Relaxed structures: R-3m Sb(0001) on Fm-3m AcH2(111)

1 cell of Sb(0001) on 1 of AcH2(111), with [11-20] along [10-1]; the film is strained by −3.6% and −3.6% in the plane and +5.0% along its normal. The learned potential PET-MAD placed the film on the substrate, for up to three pairs of terminations. DFT then relaxed up to 6 Å on each side of the interface, with the rest of the substrate held and the rest of the film rigid, and the same atoms of each slab alone.

The interface (Ac4H8Sb8), relaxed in r2SCAN+rVV10:
20
Lattice="4.1728 0 0 -2.0864 3.6138 0 0 0 40.32" pbc="T T F"
H -0.007 2.416 6.662
Ac 4.166 0.003 7.417
H 2.071 1.207 8.231
H 0.005 0.005 9.902
Ac 2.088 1.206 10.785
H 0 2.409 11.584
H 2.086 1.205 13.288
Ac 0 2.408 14.123
H -2.085 3.612 15.047
H 0.006 2.403 16.648
Ac -2.078 3.605 17.599
H 2.095 1.196 17.761
Sb -0.005 2.406 20.258
Sb 2.091 1.196 21.931
Sb 2.076 3.612 24.152
Sb -0.003 2.403 25.794
Sb 2.083 1.198 28.17
Sb 2.081 3.607 29.747
Sb -0.004 2.41 32.194
Sb 2.081 1.204 33.774

The strained slab of R-3m Sb(0001) alone (Sb8), relaxed in r2SCAN+rVV10:
8
Lattice="4.1728 0 0 -2.0864 3.6138 0 0 0 26.88" pbc="T T F"
Sb 0.015 2.389 6.651
Sb 2.102 1.187 8.231
Sb -2.073 3.593 10.677
Sb 0.013 2.388 12.25
Sb 2.1 1.183 14.626
Sb 2.097 3.592 16.202
Sb 0.012 2.394 18.649
Sb 2.097 1.188 20.229
